Relaxed structures: Fm-3m MgO(100) on P63/mmc Al5C3N(0001)

8 cells of MgO(100) on 7 of Al5C3N(0001), with [01-1] along [1-100]; the film is strained by −1.8% and −2.8% in the plane and +1.5% along its normal. The learned potential PET-MAD placed the film on the substrate, for up to three pairs of terminations. DFT then relaxed up to 6 Å on each side of the interface, with the rest of the substrate held and the rest of the film rigid, and the same atoms of each slab alone.

The strained slab of Fm-3m MgO(100) alone (72 Mg and 72 O atoms), relaxed in r2SCAN+rVV10:
144
Lattice="0 5.7543 0 -11.6279 -2.8772 0 0 0 30.24" pbc="T T F"
Mg -11.415 -1.633 6.62
Mg -8.508 -1.633 6.62
O -9.961 -0.194 6.582
O -7.054 -0.194 6.582
O -4.147 -0.194 6.582
O -1.24 -0.194 6.582
Mg -11.415 1.244 6.62
Mg -8.508 1.244 6.62
Mg -5.601 1.244 6.62
Mg -2.694 1.244 6.62
O -9.961 2.683 6.582
O -7.054 2.683 6.582
O -4.147 2.683 6.582
O -1.24 2.683 6.582
Mg -5.601 4.122 6.62
Mg -2.694 4.122 6.62
O -11.415 -1.633 8.738
O -8.508 -1.633 8.738
Mg -9.961 -0.194 8.731
Mg -7.054 -0.194 8.731
Mg -4.147 -0.194 8.731
Mg -1.24 -0.194 8.731
O -11.415 1.244 8.738
O -8.508 1.244 8.738
O -5.601 1.244 8.738
O -2.693 1.244 8.738
Mg -9.961 2.683 8.731
Mg -7.054 2.683 8.731
Mg -4.147 2.683 8.731
Mg -1.24 2.683 8.731
O -5.601 4.122 8.738
O -2.693 4.122 8.738
Mg -11.414 -1.633 10.866
Mg -8.507 -1.633 10.866
O -9.961 -0.194 10.866
O -7.054 -0.194 10.866
O -4.147 -0.194 10.866
O -1.24 -0.194 10.866
Mg -11.414 1.244 10.866
Mg -8.507 1.244 10.866
Mg -5.6 1.244 10.866
Mg -2.693 1.244 10.866
O -9.961 2.683 10.866
O -7.054 2.683 10.866
O -4.147 2.683 10.866
O -1.24 2.683 10.866
Mg -5.6 4.122 10.866
Mg -2.693 4.122 10.866
O -11.414 -1.633 12.996
O -8.507 -1.633 12.996
Mg -9.961 -0.194 12.996
Mg -7.054 -0.194 12.996
Mg -4.147 -0.194 12.996
Mg -1.24 -0.194 12.996
O -11.414 1.244 12.996
O -8.507 1.244 12.996
O -5.6 1.245 12.996
O -2.693 1.244 12.996
Mg -9.961 2.683 12.996
Mg -7.054 2.683 12.996
Mg -4.147 2.683 12.996
Mg -1.24 2.683 12.996
O -5.6 4.122 12.996
O -2.693 4.122 12.996
Mg -11.414 -1.633 15.12
Mg -8.507 -1.633 15.12
O -9.961 -0.194 15.12
O -7.054 -0.194 15.12
O -4.147 -0.194 15.12
O -1.24 -0.194 15.12
Mg -11.414 1.244 15.12
Mg -8.507 1.244 15.12
Mg -5.6 1.245 15.12
Mg -2.693 1.244 15.12
O -9.961 2.683 15.12
O -7.054 2.683 15.12
O -4.147 2.683 15.12
O -1.24 2.683 15.12
Mg -5.6 4.122 15.12
Mg -2.693 4.122 15.12
O -11.414 -1.633 17.244
O -8.507 -1.633 17.244
Mg -9.961 -0.194 17.244
Mg -7.054 -0.194 17.244
Mg -4.147 -0.194 17.244
Mg -1.24 -0.194 17.244
O -11.414 1.244 17.244
O -8.507 1.244 17.244
O -5.6 1.245 17.244
O -2.693 1.244 17.244
Mg -9.961 2.683 17.244
Mg -7.054 2.683 17.244
Mg -4.147 2.683 17.244
Mg -1.24 2.683 17.244
O -5.6 4.122 17.244
O -2.693 4.122 17.244
Mg -11.416 -1.633 19.372
Mg -8.509 -1.633 19.372
O -9.962 -0.194 19.352
O -7.055 -0.194 19.352
O -4.148 -0.194 19.352
O -1.241 -0.194 19.352
Mg -11.416 1.244 19.372
Mg -8.509 1.244 19.372
Mg -5.602 1.244 19.372
Mg -2.695 1.244 19.372
O -9.962 2.683 19.352
O -7.055 2.683 19.352
O -4.148 2.683 19.352
O -1.241 2.683 19.352
Mg -5.602 4.121 19.372
Mg -2.695 4.121 19.372
O -11.417 -1.633 21.473
O -8.51 -1.633 21.473
Mg -9.963 -0.194 21.492
Mg -7.056 -0.194 21.492
Mg -4.149 -0.194 21.492
Mg -1.242 -0.194 21.492
O -11.417 1.244 21.473
O -8.51 1.244 21.473
O -5.603 1.244 21.473
O -2.696 1.244 21.473
Mg -9.963 2.683 21.492
Mg -7.056 2.683 21.492
Mg -4.149 2.683 21.492
Mg -1.242 2.683 21.492
O -5.603 4.121 21.473
O -2.696 4.121 21.473
Mg -11.417 -1.633 23.608
Mg -8.51 -1.633 23.608
O -9.963 -0.194 23.62
O -7.056 -0.194 23.62
O -4.149 -0.194 23.62
O -1.242 -0.194 23.62
Mg -11.417 1.244 23.608
Mg -8.51 1.244 23.608
Mg -5.603 1.244 23.608
Mg -2.696 1.244 23.608
O -9.963 2.683 23.62
O -7.056 2.683 23.62
O -4.149 2.683 23.62
O -1.242 2.683 23.62
Mg -5.603 4.122 23.608
Mg -2.696 4.122 23.608

The interface (70 Al, 42 C, 72 Mg, 14 N and 72 O atoms), relaxed in r2SCAN+rVV10:
270
Lattice="0 5.7543 0 -11.6279 -2.8772 0 0 0 51.84" pbc="T T F"
Al -9.967 -0.001 6.785
Al -6.645 -0.001 6.785
Al -3.323 -0.001 6.785
Al -8.306 2.876 6.785
Al -4.984 2.876 6.785
Al -1.662 2.876 6.785
Al -0.001 5.753 6.785
C -8.306 -0.96 7.029
C -4.984 -0.96 7.029
C -9.967 1.917 7.029
C -6.645 1.917 7.029
C -3.323 1.917 7.029
C -0.001 1.917 7.029
C -1.662 4.794 7.029
Al -11.624 -0.961 8.97
Al -8.302 -0.961 8.97
Al -4.98 -0.961 8.97
Al -9.963 1.916 8.97
Al -6.641 1.916 8.97
Al -3.319 1.916 8.97
Al -1.658 4.793 8.97
C -9.966 -0.002 9.977
C -6.644 -0.002 9.977
C -3.321 -0.002 9.977
C -8.305 2.875 9.977
C -4.983 2.875 9.977
C -1.66 2.875 9.977
C 0.001 5.753 9.977
Al -9.966 -1.92 10.962
Al -8.305 0.958 10.962
Al -4.983 0.958 10.962
Al -1.661 0.958 10.962
Al -6.644 3.835 10.962
Al -3.322 3.835 10.962
Al 0 3.835 10.962
C -9.967 -1.918 12.876
C -8.306 0.959 12.876
C -4.983 0.959 12.876
C -1.661 0.959 12.876
C -6.644 3.836 12.876
C -3.322 3.836 12.876
C 0 3.836 12.876
Al -9.967 0 13.168
Al -6.644 0 13.168
Al -3.322 0 13.168
Al 0 0 13.168
Al -8.306 2.877 13.168
Al -4.983 2.877 13.168
Al -1.661 2.877 13.168
Al -9.967 -1.918 15.158
N -9.967 0 15.158
N -6.644 0 15.158
N -3.322 0 15.158
N 0 0 15.158
Al -8.306 0.959 15.158
Al -4.983 0.959 15.158
Al -1.661 0.959 15.158
N -8.306 2.877 15.158
N -4.983 2.877 15.158
N -1.661 2.877 15.158
Al -6.644 3.836 15.158
Al -3.322 3.836 15.158
Al 0 3.836 15.158
Al -9.967 0 17.148
Al -6.644 0 17.148
Al -3.322 0 17.148
Al 0 0 17.148
Al -8.306 2.877 17.148
Al -4.983 2.877 17.148
Al -1.661 2.877 17.148
C -9.967 -1.918 17.44
C -8.306 0.959 17.44
C -4.983 0.959 17.44
C -1.661 0.959 17.44
C -6.644 3.836 17.44
C -3.322 3.836 17.44
C 0 3.836 17.44
Al -9.967 -1.918 19.356
Al -8.306 0.959 19.356
Al -4.983 0.959 19.356
Al -1.661 0.959 19.356
Al -6.644 3.836 19.356
Al -3.322 3.836 19.356
Al 0 3.836 19.356
C -9.967 0 20.347
C -6.644 0 20.347
C -3.322 0 20.347
C 0 0 20.347
C -8.306 2.877 20.347
C -4.983 2.877 20.347
C -1.661 2.877 20.347
Al -9.95 1.921 21.309
Al -6.662 1.921 21.309
Al -3.349 1.924 21.349
Al -1.634 4.802 21.348
Al -8.306 -0.971 21.365
Al -4.984 -0.964 21.355
Al 0.001 1.914 21.355
C -9.942 1.922 23.188
C -6.67 1.921 23.187
C -8.306 -0.971 23.292
C -4.965 -0.963 23.287
C -3.366 1.927 23.279
C -0.018 1.914 23.286
C -1.618 4.804 23.279
Al -3.282 0.005 23.563
Al -9.976 0.057 23.575
Al -6.635 0.056 23.575
Al -11.544 2.847 23.594
Al -8.306 2.816 23.616
Al -5.069 2.847 23.594
Al -1.701 2.883 23.562
Al -8.305 -0.977 25.332
Al -4.953 -0.97 25.373
Al -0.03 1.908 25.372
Al -3.38 1.909 25.465
Al -1.602 4.786 25.468
N -9.987 -0.012 25.577
N -6.623 -0.01 25.577
N -3.267 0.002 25.609
N -1.716 2.88 25.607
N -11.57 2.888 25.659
N -8.307 2.892 25.673
N -5.04 2.887 25.659
Al -9.928 1.874 25.884
Al -6.684 1.876 25.884
O -9.79 1.708 27.821
O -6.826 1.708 27.821
Mg -11.286 -2.603 28.046
Mg -8.308 3.177 28.015
Mg -5.331 3.151 28.048
Mg -11.22 0.224 28.147
Mg -8.309 0.213 28.135
Mg -5.397 0.224 28.147
Mg -2.537 0.242 28.083
O -3.923 1.687 28.111
Mg -2.453 3.118 28.085
O -1.066 4.565 28.108
O -9.762 -1.198 28.207
O -6.855 -1.198 28.207
O -1.031 1.683 28.186
O -3.958 4.56 28.185
Mg -9.764 -1.204 30.238
Mg -6.853 -1.204 30.238
O -11.198 0.271 30.248
O -8.309 0.289 30.217
O -5.42 0.271 30.248
Mg -3.933 1.693 30.241
Mg -1.043 1.68 30.246
O -8.309 3.093 30.229
Mg -3.946 4.557 30.247
Mg -1.056 4.571 30.241
O -11.209 -2.648 30.256
O -2.501 0.247 30.275
Mg -9.77 1.703 30.305
Mg -6.847 1.702 30.305
O -5.408 3.106 30.256
O -2.488 3.125 30.275
Mg -11.223 -2.628 32.385
O -9.756 -1.188 32.372
O -6.861 -1.188 32.373
Mg -11.221 0.249 32.383
Mg -8.309 0.248 32.389
Mg -5.396 0.249 32.383
Mg -2.496 0.249 32.379
O -9.758 1.688 32.394
O -6.859 1.688 32.394
O -3.95 1.687 32.393
O -1.034 1.688 32.387
Mg -8.309 3.129 32.392
Mg -5.394 3.126 32.385
Mg -2.493 3.126 32.379
O -3.955 4.565 32.387
O -1.039 4.564 32.393
O -11.215 -2.628 34.514
Mg -9.762 -1.189 34.514
Mg -6.855 -1.189 34.514
O -11.215 0.249 34.514
O -8.309 0.249 34.514
O -5.402 0.249 34.514
O -2.494 0.249 34.514
Mg -9.762 1.688 34.514
Mg -6.855 1.688 34.514
Mg -3.948 1.688 34.514
Mg -1.041 1.688 34.514
O -8.309 3.126 34.514
O -5.402 3.126 34.514
O -2.494 3.126 34.514
Mg -3.948 4.565 34.514
Mg -1.041 4.565 34.514
Mg -11.215 -2.628 36.639
O -9.762 -1.189 36.639
O -6.855 -1.189 36.639
Mg -11.215 0.249 36.639
Mg -8.309 0.249 36.639
Mg -5.402 0.249 36.639
Mg -2.494 0.249 36.639
O -9.762 1.688 36.639
O -6.855 1.688 36.639
O -3.948 1.688 36.639
O -1.041 1.688 36.639
Mg -8.309 3.126 36.639
Mg -5.402 3.126 36.639
Mg -2.494 3.126 36.639
O -3.948 4.565 36.639
O -1.041 4.565 36.639
O -11.215 -2.628 38.763
Mg -9.762 -1.189 38.763
Mg -6.855 -1.189 38.763
O -11.215 0.249 38.763
O -8.309 0.249 38.763
O -5.402 0.249 38.763
O -2.494 0.249 38.763
Mg -9.762 1.688 38.763
Mg -6.855 1.688 38.763
Mg -3.948 1.688 38.763
Mg -1.041 1.688 38.763
O -8.309 3.126 38.763
O -5.402 3.126 38.763
O -2.494 3.126 38.763
Mg -3.948 4.565 38.763
Mg -1.041 4.565 38.763
Mg -11.217 -2.628 40.891
O -9.764 -1.189 40.871
O -6.856 -1.189 40.871
Mg -11.217 0.249 40.891
Mg -8.31 0.249 40.891
Mg -5.403 0.249 40.891
Mg -2.496 0.249 40.891
O -9.764 1.688 40.871
O -6.856 1.688 40.871
O -3.949 1.688 40.871
O -1.043 1.688 40.871
Mg -8.31 3.126 40.891
Mg -5.403 3.126 40.891
Mg -2.496 3.126 40.891
O -3.949 4.565 40.871
O -1.043 4.565 40.871
O -11.218 -2.628 42.991
Mg -9.765 -1.19 43.01
Mg -6.858 -1.19 43.01
O -11.218 0.249 42.991
O -8.311 0.249 42.991
O -5.404 0.249 42.991
O -2.497 0.249 42.991
Mg -9.765 1.688 43.01
Mg -6.858 1.688 43.01
Mg -3.951 1.688 43.01
Mg -1.044 1.688 43.01
O -8.311 3.126 42.991
O -5.404 3.126 42.991
O -2.497 3.126 42.991
Mg -3.951 4.565 43.01
Mg -1.044 4.565 43.01
Mg -11.218 -2.628 45.127
O -9.764 -1.189 45.138
O -6.857 -1.189 45.138
Mg -11.218 0.249 45.127
Mg -8.311 0.249 45.127
Mg -5.404 0.249 45.127
Mg -2.497 0.249 45.127
O -9.764 1.688 45.138
O -6.857 1.688 45.138
O -3.95 1.688 45.138
O -1.043 1.688 45.138
Mg -8.311 3.126 45.127
Mg -5.404 3.126 45.127
Mg -2.497 3.126 45.127
O -3.95 4.565 45.138
O -1.043 4.565 45.138
